Relaxed point defects in Mg2SSe (P-6m2)

Each is one defect in a periodic cell, named by the atoms that it adds and removes. Nearby atoms may have rearranged, and its site needn't be the most stable one. Unless it was free, the lattice is the bulk crystal's, which may come from another functional.

Mg in place of one Se atom (Mg43S21Se20, charge +2), relaxed in r2SCAN+rVV10:
84
Lattice="7.468 6.4675 0 9.335 -3.2337 0 3.734 0 -18.8213" pbc="T T T"
S 11.203 2.154 -18.819
S 13.074 5.387 -18.818
Mg 3.729 0 -17.323
Mg 7.468 0 -17.323
Mg 11.203 -0.012 -17.324
Mg 14.936 0.002 -17.325
Mg 9.335 3.232 -17.329
Mg 13.066 3.23 -17.307
Mg 16.811 3.232 -17.337
S 11.205 -2.158 -15.802
S 5.599 1.071 -15.776
S 9.335 1.077 -15.787
S 13.069 1.078 -15.779
S 16.792 1.071 -15.801
S 11.213 4.314 -15.766
S 14.914 4.316 -15.762
Mg 3.741 0.01 -14.321
Mg 7.461 0.002 -14.313
Mg 11.224 0.021 -14.318
Mg 14.938 0.009 -14.312
Mg 9.344 3.209 -14.326
Mg 13.061 3.243 -14.274
Mg 16.771 3.222 -14.34
Se 9.418 -1.1 -12.704
Se 7.476 2.17 -12.66
Se 9.273 5.367 -12.733
Se 13.084 -1.063 -12.65
Se 11.194 2.178 -12.635
Se 14.93 2.161 -12.645
Se 5.61 -1.008 -12.498
Mg 3.446 0.036 -11.226
Mg 7.771 0.05 -11.22
Mg 11.242 0.032 -11.061
Mg 14.944 -0.044 -11.067
Mg 13.075 3.188 -11.074
Mg 16.775 3.207 -11.088
Mg 9.32 3.275 -11.086
Se 11.179 -2.16 -9.415
Mg 5.609 -0.168 -9.404
Se 13.093 1.044 -9.416
Se 9.356 1.143 -9.416
Se 7.446 4.28 -9.415
Se 11.202 4.412 -9.414
Se 14.945 4.399 -9.415
Mg 11.243 0.034 -7.769
Mg 5.608 3.191 -7.763
Mg 13.075 3.186 -7.757
Mg 16.774 3.206 -7.743
Mg 9.32 3.275 -7.744
Mg 3.437 0.038 -7.601
Mg 7.779 0.052 -7.606
Se 5.608 -1.008 -6.337
Se 3.748 2.172 -6.18
Se 7.476 2.174 -6.167
Se 11.195 2.181 -6.195
Se 14.931 2.162 -6.184
Se 9.421 -1.103 -6.123
Se 9.272 5.365 -6.096
Mg 13.061 3.243 -4.555
Mg 3.74 0.011 -4.507
Mg 7.462 0.003 -4.517
Mg 11.225 0.023 -4.511
Mg 5.602 3.243 -4.519
Mg 9.345 3.209 -4.5
Mg 16.771 3.22 -4.49
S 7.448 -2.15 -3.068
S 5.6 1.072 -3.054
S 13.068 1.079 -3.051
S 11.215 4.315 -3.063
S 1.87 1.077 -3.028
S 9.335 1.078 -3.039
S 7.456 4.302 -3.03
Mg 3.728 0.001 -1.504
Mg 7.465 0 -1.505
Mg 11.206 -0.007 -1.506
Mg 5.601 3.233 -1.506
Mg 9.333 3.232 -1.494
Mg 13.065 3.232 -1.522
Mg 16.814 3.229 -1.497
S 5.599 -1.08 -0.008
S 9.338 -1.078 -0.007
S 3.738 2.156 -0.004
S 11.203 2.163 -0.007
S 14.939 2.158 -0.008

Mg in place of one Se atom (Mg43S21Se20, charge +4), loosely relaxed in r2SCAN+rVV10:
84
Lattice="7.468 6.4675 0 9.335 -3.2337 0 3.734 0 -18.8213" pbc="T T T"
S 7.466 2.14 -18.819
Mg 16.796 3.229 -17.359
Mg 3.722 -0.006 -17.345
Mg 7.46 -0.014 -17.334
Mg 11.194 -0.017 -17.346
Mg 14.931 -0.014 -17.332
Mg 9.318 3.213 -17.346
Mg 13.066 3.22 -17.348
S 11.201 -2.174 -15.817
S 13.04 1.066 -15.798
S 11.209 4.31 -15.814
S 14.913 4.289 -15.816
S 16.787 1.015 -15.739
S 5.607 1.075 -15.74
S 9.29 1.081 -15.729
Mg 7.433 -0.074 -14.363
Mg 3.712 -0.012 -14.366
Mg 11.22 -0.003 -14.364
Mg 14.873 0.011 -14.35
Mg 9.418 3.239 -14.385
Mg 13.017 3.24 -14.354
Mg 16.799 3.211 -14.404
Se 9.404 -1.132 -12.764
Se 11.172 2.133 -12.661
Se 14.904 2.257 -12.744
Se 9.271 5.32 -12.727
Se 13.063 -1.107 -12.648
Se 13.027 5.401 -12.626
Se 7.298 2.066 -12.092
Mg 7.625 -0.363 -11.252
Mg 3.556 -0.086 -11.209
Mg 14.688 0.33 -11.24
Mg 11.196 -0.056 -11.137
Mg 13.013 3.248 -11.101
Mg 16.831 3.235 -11.145
Mg 9.457 3.287 -11.105
Se 11.274 -2.19 -9.416
Se 9.418 0.969 -9.413
Se 13.015 1.033 -9.416
Mg 7.239 2.027 -9.415
Se 14.907 4.319 -9.417
Se 7.389 4.447 -9.413
Se 11.231 4.386 -9.416
Mg 11.196 -0.055 -7.694
Mg 16.828 3.239 -7.686
Mg 9.456 3.29 -7.726
Mg 13.011 3.25 -7.731
Mg 7.623 -0.365 -7.579
Mg 3.555 -0.084 -7.623
Mg 14.687 0.329 -7.593
Se 7.295 2.066 -6.737
Se 5.555 -1.064 -6.204
Se 3.726 2.126 -6.185
Se 11.171 2.134 -6.169
Se 9.406 -1.13 -6.063
Se 14.9 2.257 -6.087
Se 9.269 5.325 -6.105
Mg 7.428 -0.075 -4.467
Mg 3.709 -0.008 -4.462
Mg 11.222 -0.002 -4.464
Mg 5.533 3.245 -4.481
Mg 13.014 3.244 -4.477
Mg 9.413 3.239 -4.448
Mg 16.795 3.211 -4.426
S 5.606 1.079 -3.095
S 9.287 1.08 -3.098
S 7.448 4.245 -3.093
S 7.445 -2.178 -3.013
S 1.861 1.061 -3.017
S 13.039 1.068 -3.031
S 11.204 4.313 -3.016
Mg 3.719 -0.004 -1.48
Mg 7.455 -0.011 -1.496
Mg 11.198 -0.019 -1.483
Mg 5.592 3.215 -1.498
Mg 9.314 3.214 -1.488
Mg 13.065 3.223 -1.489
Mg 16.795 3.226 -1.472
S 5.592 -1.074 -0.002
S 9.335 -1.082 -0.006
S 7.454 2.138 -0.004
S 11.196 2.14 -0.008
S 14.924 2.138 -0.009
S 9.319 5.38 -0.006

Mg in place of one Se atom (Mg43S21Se20, charge -2), loosely relaxed in r2SCAN+rVV10:
84
Lattice="7.468 6.4675 0 9.335 -3.2337 0 3.734 0 -18.8213" pbc="T T T"
S 13.073 -1.094 -18.814
S 7.47 2.139 -18.818
S 13.067 5.373 -18.818
Mg 3.726 -0.027 -17.317
Mg 7.466 -0.033 -17.311
Mg 11.205 -0.022 -17.312
Mg 14.941 -0.015 -17.297
Mg 9.333 3.226 -17.308
Mg 13.071 3.223 -17.318
Mg 16.796 3.208 -17.303
S 11.183 -2.187 -15.83
S 9.344 1.042 -15.832
S 5.601 1.058 -15.841
S 13.072 1.072 -15.83
S 16.796 1.068 -15.814
S 11.173 4.278 -15.844
S 14.962 4.279 -15.84
Mg 3.722 0.004 -14.303
Mg 7.481 0.004 -14.291
Mg 11.176 -0.01 -14.274
Mg 13.078 3.132 -14.297
Mg 9.339 3.223 -14.258
Mg 14.953 -0.025 -14.24
Mg 16.81 3.209 -14.241
Se 13.073 5.271 -12.886
Se 13.024 -1.047 -12.784
Se 9.33 -1.089 -12.654
Se 11.189 2.147 -12.663
Se 7.497 2.157 -12.749
Se 9.377 5.393 -12.665
Se 14.952 2.141 -12.649
Mg 3.939 0.013 -11.156
Mg 7.318 -0.126 -11.14
Mg 11.175 0.021 -11.014
Mg 14.838 0.06 -10.996
Mg 9.296 3.212 -11.008
Mg 16.921 3.243 -10.99
Mg 13.048 3.302 -11.021
Se 11.421 -2.102 -9.415
Se 9.141 1.066 -9.414
Mg 5.699 1.17 -9.417
Se 12.918 1.243 -9.413
Se 15.016 4.24 -9.414
Se 7.512 4.389 -9.414
Se 11.179 4.367 -9.414
Mg 11.173 0.022 -7.814
Mg 9.298 3.213 -7.822
Mg 16.921 3.244 -7.838
Mg 5.505 3.294 -7.832
Mg 13.049 3.302 -7.807
Mg 7.317 -0.124 -7.69
Mg 3.941 0.015 -7.673
Se 9.331 -1.088 -6.175
Se 11.19 2.149 -6.166
Se 14.953 2.144 -6.179
Se 9.379 5.397 -6.164
Se 7.498 2.158 -6.08
Se 13.026 -1.045 -6.045
Se 5.606 -1.194 -5.943
Mg 11.176 -0.008 -4.554
Mg 5.619 3.214 -4.588
Mg 9.34 3.226 -4.574
Mg 16.81 3.211 -4.588
Mg 3.724 0.006 -4.525
Mg 7.482 0.005 -4.539
Mg 13.08 3.133 -4.532
S 7.495 -2.185 -2.991
S 1.85 1.05 -2.994
S 9.343 1.043 -3.004
S 5.6 1.064 -2.988
S 13.07 1.07 -2.998
S 7.463 4.306 -3.014
S 11.174 4.282 -2.986
Mg 3.731 -0.023 -1.513
Mg 7.469 -0.03 -1.517
Mg 11.202 -0.02 -1.512
Mg 5.606 3.22 -1.528
Mg 9.333 3.221 -1.527
Mg 13.069 3.224 -1.514
Mg 16.794 3.216 -1.526
S 5.606 -1.094 -0.011
S 7.472 2.14 -0.017
S 11.204 2.135 -0.006
S 14.934 2.139 -0.007

Mg in place of one Se atom (Mg43S21Se20, charge +3, atomic moments summing to 0.3 μB), loosely relaxed in r2SCAN+rVV10:
84
Lattice="7.468 6.4675 0 9.335 -3.2337 0 3.734 0 -18.8213" pbc="T T T"
S 7.462 2.14 -18.817
Mg 3.718 -0.015 -17.333
Mg 7.456 -0.018 -17.325
Mg 11.194 -0.015 -17.339
Mg 14.924 -0.012 -17.325
Mg 9.321 3.218 -17.325
Mg 13.062 3.224 -17.337
Mg 16.787 3.231 -17.346
S 11.197 -2.172 -15.81
S 16.788 1.033 -15.752
S 5.597 1.07 -15.76
S 13.047 1.066 -15.789
S 11.192 4.298 -15.79
S 14.913 4.3 -15.799
S 9.3 1.079 -15.746
Mg 16.803 3.212 -14.372
Mg 3.712 -0.015 -14.344
Mg 7.439 -0.024 -14.332
Mg 11.214 0.005 -14.345
Mg 14.913 -0.008 -14.325
Mg 9.352 3.215 -14.317
Mg 13.025 3.235 -14.332
Se 9.396 -1.124 -12.739
Se 13.061 -1.103 -12.651
Se 14.912 2.237 -12.716
Se 9.303 5.353 -12.698
Se 11.187 2.138 -12.646
Se 13.035 5.399 -12.628
Se 7.374 2.108 -12.342
Mg 7.591 -0.311 -11.239
Mg 3.628 -0.048 -11.151
Mg 14.715 0.261 -11.231
Mg 11.189 -0.046 -11.114
Mg 13.025 3.247 -11.078
Mg 16.833 3.223 -11.121
Mg 9.418 3.277 -11.095
Se 11.251 -2.186 -9.416
Se 9.336 1.017 -9.415
Se 13.008 1.049 -9.416
Mg 7.011 1.895 -9.415
Se 7.415 4.347 -9.415
Se 14.944 4.296 -9.416
Se 11.224 4.378 -9.415
Mg 13.025 3.248 -7.753
Mg 3.628 -0.048 -7.679
Mg 11.19 -0.046 -7.717
Mg 16.833 3.224 -7.71
Mg 9.417 3.278 -7.736
Mg 7.59 -0.311 -7.592
Mg 14.716 0.261 -7.6
Se 7.374 2.107 -6.488
Se 5.566 -1.068 -6.203
Se 3.726 2.131 -6.181
Se 11.186 2.139 -6.184
Se 9.395 -1.122 -6.092
Se 14.913 2.238 -6.116
Se 9.303 5.353 -6.133
Mg 3.712 -0.013 -4.484
Mg 7.438 -0.023 -4.498
Mg 11.215 0.005 -4.485
Mg 5.577 3.226 -4.506
Mg 9.352 3.217 -4.514
Mg 13.025 3.236 -4.501
Mg 16.804 3.213 -4.46
S 5.597 1.073 -3.072
S 9.299 1.08 -3.082
S 7.451 4.265 -3.08
S 7.447 -2.167 -3.031
S 1.862 1.064 -3.022
S 13.047 1.064 -3.041
S 11.192 4.3 -3.039
Mg 3.717 -0.013 -1.491
Mg 7.457 -0.014 -1.505
Mg 11.196 -0.016 -1.491
Mg 5.587 3.22 -1.5
Mg 9.318 3.219 -1.506
Mg 13.062 3.225 -1.503
Mg 16.787 3.227 -1.487
S 5.591 -1.078 -0.006
S 9.332 -1.086 -0.006
S 7.455 2.141 -0.004
S 11.194 2.144 -0.01
S 14.922 2.143 -0.006
S 9.316 5.381 -0.005

Mg in place of one Se atom (Mg43S21Se20, charge +1, atomic moments summing to 0.3 μB), loosely relaxed in r2SCAN+rVV10:
84
Lattice="7.468 6.4675 0 9.335 -3.2337 0 3.734 0 -18.8213" pbc="T T T"
Mg 3.729 -0.015 -17.327
Mg 7.473 -0.021 -17.326
Mg 11.207 -0.017 -17.318
Mg 14.938 -0.006 -17.33
Mg 9.332 3.22 -17.317
Mg 13.074 3.221 -17.319
Mg 16.8 3.218 -17.329
S 11.2 -2.171 -15.81
S 5.601 1.063 -15.818
S 9.342 1.06 -15.797
S 13.065 1.073 -15.794
S 16.795 1.066 -15.807
S 11.194 4.293 -15.798
S 14.938 4.3 -15.8
Mg 3.735 -0.002 -14.336
Mg 7.465 -0.009 -14.327
Mg 11.216 0.005 -14.298
Mg 14.941 -0.016 -14.331
Mg 9.342 3.2 -14.302
Mg 13.045 3.227 -14.299
Mg 16.805 3.227 -14.322
Se 9.378 -1.099 -12.677
Se 13.068 -1.077 -12.706
Se 7.483 2.151 -12.704
Se 14.936 2.2 -12.686
Se 9.305 5.355 -12.697
Se 13.073 5.375 -12.7
Se 11.203 2.155 -12.624
Mg 3.64 -0.073 -11.232
Mg 7.559 -0.049 -11.204
Mg 14.936 0.102 -11.223
Mg 11.215 -0.013 -11.051
Mg 9.325 3.219 -11.054
Mg 16.814 3.218 -11.052
Mg 13.069 3.242 -11.047
Se 11.297 -2.197 -9.415
Se 13.09 1.013 -9.415
Mg 5.547 1.071 -9.415
Se 9.275 1.076 -9.414
Se 7.425 4.252 -9.415
Se 11.221 4.381 -9.414
Se 14.946 4.362 -9.415
Mg 11.216 -0.013 -7.778
Mg 9.324 3.22 -7.775
Mg 13.07 3.243 -7.782
Mg 16.815 3.219 -7.778
Mg 3.642 -0.071 -7.597
Mg 7.559 -0.049 -7.625
Mg 5.602 3.334 -7.605
Se 9.378 -1.097 -6.152
Se 11.202 2.155 -6.206
Se 5.604 -1.091 -6.128
Se 3.734 2.156 -6.122
Se 7.484 2.15 -6.123
Se 14.938 2.201 -6.144
Se 9.306 5.357 -6.132
Mg 3.737 -0.001 -4.492
Mg 7.466 -0.009 -4.5
Mg 11.217 0.005 -4.531
Mg 5.607 3.218 -4.499
Mg 9.343 3.202 -4.527
Mg 13.046 3.228 -4.531
Mg 16.807 3.228 -4.509
S 7.472 -2.168 -3.027
S 1.866 1.062 -3.018
S 5.601 1.064 -3.011
S 9.343 1.062 -3.033
S 13.066 1.073 -3.035
S 7.461 4.3 -3.024
S 11.194 4.294 -3.032
Mg 3.731 -0.015 -1.499
Mg 7.474 -0.018 -1.499
Mg 11.207 -0.016 -1.512
Mg 5.606 3.226 -1.499
Mg 9.33 3.221 -1.509
Mg 13.072 3.223 -1.515
Mg 16.802 3.218 -1.503
S 5.605 -1.092 -0.007
S 9.341 -1.09 -0.002
S 3.74 2.144 -0.003
S 7.473 2.143 0
S 11.204 2.146 -0.014
S 14.936 2.146 -0.002
S 9.335 5.376 0

Mg in place of one Se atom (Mg43S21Se20, charge -1, atomic moments summing to 0.3 μB), loosely relaxed in r2SCAN+rVV10:
84
Lattice="7.468 6.4675 0 9.335 -3.2337 0 3.734 0 -18.8213" pbc="T T T"
S 13.072 -1.089 -18.816
S 13.069 5.375 -18.818
Mg 3.727 -0.02 -17.323
Mg 7.469 -0.027 -17.32
Mg 11.203 -0.021 -17.314
Mg 14.942 -0.01 -17.312
Mg 9.335 3.226 -17.312
Mg 13.074 3.222 -17.319
Mg 16.798 3.217 -17.309
S 11.189 -2.182 -15.818
S 5.601 1.061 -15.837
S 9.345 1.053 -15.821
S 13.067 1.077 -15.821
S 16.8 1.075 -15.813
S 11.181 4.285 -15.828
S 14.954 4.287 -15.826
Mg 3.728 -0.001 -14.318
Mg 7.475 -0.003 -14.314
Mg 11.174 0.003 -14.286
Mg 14.948 -0.016 -14.288
Mg 9.351 3.231 -14.275
Mg 13.07 3.164 -14.298
Mg 16.809 3.217 -14.264
Se 13.024 -1.048 -12.787
Se 7.502 2.168 -12.762
Se 13.075 5.301 -12.836
Se 9.338 -1.091 -12.657
Se 14.95 2.151 -12.656
Se 9.358 5.392 -12.662
Se 11.198 2.15 -12.645
Mg 7.387 -0.072 -11.193
Mg 3.86 0.018 -11.191
Mg 14.87 0.007 -11.126
Mg 11.182 0.001 -11.023
Mg 9.315 3.223 -11.025
Mg 16.862 3.218 -11.006
Mg 13.062 3.264 -11.024
Se 11.35 -2.152 -9.414
Mg 5.69 1.122 -9.415
Se 9.191 1.078 -9.415
Se 12.998 1.131 -9.414
Se 7.454 4.302 -9.414
Se 14.98 4.289 -9.414
Se 11.213 4.379 -9.414
Mg 11.181 0.002 -7.805
Mg 9.315 3.224 -7.804
Mg 16.861 3.219 -7.823
Mg 13.062 3.264 -7.805
Mg 5.535 3.24 -7.702
Mg 7.389 -0.07 -7.636
Mg 3.861 0.019 -7.638
Se 9.339 -1.091 -6.172
Se 11.197 2.152 -6.185
Se 14.951 2.153 -6.173
Se 9.357 5.394 -6.169
Se 7.501 2.17 -6.066
Se 5.608 -1.166 -5.993
Se 13.022 -1.047 -6.041
Mg 9.351 3.234 -4.556
Mg 16.809 3.218 -4.565
Mg 3.728 0 -4.511
Mg 7.475 -0.001 -4.515
Mg 11.174 0.007 -4.543
Mg 5.612 3.22 -4.54
Mg 13.071 3.164 -4.531
S 7.485 -2.178 -3.003
S 1.855 1.055 -3.007
S 5.598 1.066 -2.991
S 9.344 1.055 -3.013
S 13.066 1.076 -3.007
S 7.464 4.31 -3.017
S 11.181 4.286 -3.002
Mg 3.729 -0.018 -1.508
Mg 7.471 -0.024 -1.509
Mg 11.202 -0.019 -1.512
Mg 5.608 3.224 -1.513
Mg 9.333 3.224 -1.52
Mg 13.071 3.223 -1.511
Mg 16.797 3.22 -1.522
S 5.605 -1.092 -0.012
S 3.738 2.144 -0.002
S 7.474 2.141 -0.01
S 11.205 2.139 -0.008
S 14.937 2.143 -0.004

Se in place of one Mg atom (Mg95S48Se49, charge +2), relaxed in r2SCAN+rVV10:
192
Lattice="14.9359 0 0 7.468 12.9349 0 0 0 18.8213" pbc="T T T"
S 3.729 2.154 0.001
S 11.206 2.153 0.001
S 14.935 2.154 0.001
S 13.071 5.387 0.007
S 16.799 5.387 0.007
S 7.468 8.628 0.001
S 11.201 8.627 0.007
S 14.936 8.623 0.004
S 18.67 8.627 0.007
S 9.333 11.858 0.002
S 13.065 11.856 0.007
S 16.807 11.856 0.007
S 20.538 11.858 0.002
Mg 0 0.001 1.484
Mg 5.604 3.237 1.506
Mg 9.332 3.236 1.506
Mg 13.07 3.237 1.506
Mg 16.8 3.238 1.506
Mg 7.468 6.465 1.506
Mg 11.204 6.469 1.508
Mg 14.936 6.471 1.517
Mg 18.668 6.469 1.508
Mg 9.339 9.702 1.506
Mg 13.072 9.7 1.517
Mg 16.8 9.7 1.517
Mg 20.534 9.702 1.507
Mg 11.204 12.933 1.506
Mg 14.936 12.933 1.508
Mg 18.668 12.932 1.507
S 5.609 1.087 3.032
S 9.328 1.087 3.033
S 3.744 4.315 3.032
S 7.469 4.313 3.039
S 11.192 4.315 3.033
S 5.605 7.536 3.033
S 9.332 7.536 3.033
S 13.066 7.544 3.043
S 16.807 7.545 3.043
S 14.936 10.784 3.043
S 1.868 1.08 3.052
S 13.068 1.08 3.052
S 14.936 4.286 3.078
S 7.469 10.779 3.052
S 11.18 10.794 3.078
S 18.694 10.793 3.078
Mg 0.001 0.002 4.476
Mg 3.78 0.052 4.529
Mg 11.156 0.051 4.53
Mg 1.934 3.25 4.529
Mg 13.001 3.249 4.529
Mg 5.623 9.637 4.53
Mg 9.315 9.637 4.53
Mg 7.468 0.009 4.552
Mg 5.613 3.241 4.558
Mg 9.322 3.241 4.558
Mg 3.742 6.464 4.552
Mg 7.468 6.455 4.558
Mg 11.194 6.464 4.551
Mg 14.936 6.475 4.553
Mg 13.075 9.698 4.553
Mg 16.797 9.698 4.553
Se 14.935 2.143 6.231
Se 3.736 2.158 6.182
Se 7.467 2.152 6.183
Se 11.199 2.157 6.184
Se 5.597 5.391 6.183
Se 9.338 5.392 6.183
Se 13.076 5.385 6.17
Se 16.794 5.385 6.168
Se 7.468 8.621 6.184
Se 11.201 8.634 6.17
Se 14.936 8.623 6.179
Se 18.671 8.634 6.169
Se 9.323 11.864 6.231
Se 13.06 11.852 6.168
Se 16.812 11.852 6.168
Se 20.549 11.864 6.235
Se 0.001 0.001 7.799
Mg 3.797 0.001 7.793
Mg 7.468 0.001 7.794
Mg 11.14 0 7.795
Mg 5.611 3.24 7.793
Mg 9.323 3.24 7.793
Mg 1.898 3.289 7.793
Mg 13.038 3.288 7.794
Mg 3.734 6.468 7.794
Mg 7.468 6.455 7.793
Mg 11.202 6.468 7.794
Mg 14.936 6.481 7.797
Mg 5.571 9.648 7.795
Mg 9.367 9.649 7.795
Mg 13.081 9.696 7.797
Mg 16.793 9.695 7.797
Se 1.854 1.071 9.356
Se 5.591 1.083 9.422
Se 9.345 1.083 9.422
Se 13.083 1.071 9.361
Se 3.732 4.302 9.421
Se 7.469 4.313 9.412
Se 11.204 4.302 9.42
Se 14.936 4.315 9.408
Se 13.065 7.543 9.408
Se 16.809 7.544 9.409
Se 5.609 7.551 9.422
Se 9.329 7.552 9.42
Se 7.469 10.795 9.362
Se 11.206 10.779 9.408
Se 14.937 10.785 9.408
Se 18.668 10.778 9.41
Mg 5.608 3.238 11.041
Mg 9.328 3.238 11.041
Mg 7.469 6.46 11.041
Mg 11.209 6.471 11.045
Mg 14.936 6.481 11.036
Mg 18.664 6.47 11.045
Mg 13.082 9.695 11.036
Mg 16.792 9.694 11.037
Mg 14.936 12.928 11.045
Mg 0 -0.001 11.124
Mg 13.09 3.301 11.064
Mg 16.78 3.302 11.064
Mg 9.405 9.686 11.064
Mg 20.468 9.685 11.065
Mg 11.25 12.882 11.064
Mg 18.622 12.882 11.065
Se 3.713 2.144 12.601
Se 11.221 2.143 12.601
Se 7.468 2.154 12.645
Se 14.935 2.161 12.638
Se 5.599 5.39 12.644
Se 9.337 5.391 12.644
Se 7.468 8.646 12.601
Se 14.935 8.623 12.648
Se 9.34 11.854 12.638
Se 20.532 11.853 12.637
Se 13.073 5.403 12.658
Se 16.798 5.402 12.658
Se 11.216 8.62 12.658
Se 18.657 8.62 12.658
Se 13.078 11.846 12.658
Se 16.793 11.847 12.659
Mg 0 0 14.283
Mg 3.739 0.005 14.268
Mg 7.468 0.005 14.271
Mg 11.198 0.004 14.268
Mg 1.873 3.236 14.268
Mg 5.602 3.234 14.259
Mg 9.335 3.234 14.259
Mg 13.063 3.235 14.268
Mg 3.738 6.465 14.271
Mg 7.468 6.467 14.259
Mg 11.199 6.465 14.271
Mg 14.936 6.473 14.275
Mg 5.604 9.695 14.268
Mg 9.335 9.695 14.268
Mg 13.075 9.698 14.275
Mg 16.798 9.698 14.275
S 1.867 1.078 15.775
S 5.598 1.081 15.776
S 9.339 1.08 15.775
S 13.071 1.078 15.775
S 3.734 4.308 15.775
S 7.469 4.313 15.776
S 11.203 4.309 15.775
S 14.936 4.308 15.78
S 5.605 7.548 15.775
S 9.333 7.548 15.775
S 13.069 7.545 15.79
S 16.805 7.545 15.79
S 7.47 10.781 15.775
S 11.199 10.782 15.78
S 14.936 10.781 15.79
S 18.674 10.781 15.78
Mg 0 0 17.297
Mg 3.734 0.001 17.3
Mg 7.468 0.001 17.303
Mg 11.202 0 17.3
Mg 1.866 3.234 17.3
Mg 5.601 3.234 17.296
Mg 9.335 3.234 17.296
Mg 13.069 3.234 17.3
Mg 3.734 6.468 17.303
Mg 7.468 6.469 17.296
Mg 11.202 6.468 17.303
Mg 14.936 6.466 17.307
Mg 5.602 9.702 17.3
Mg 9.336 9.702 17.3
Mg 13.068 9.703 17.307
Mg 16.805 9.702 17.307
S 7.468 2.156 18.815
S 5.601 5.39 18.815
S 9.334 5.39 18.815
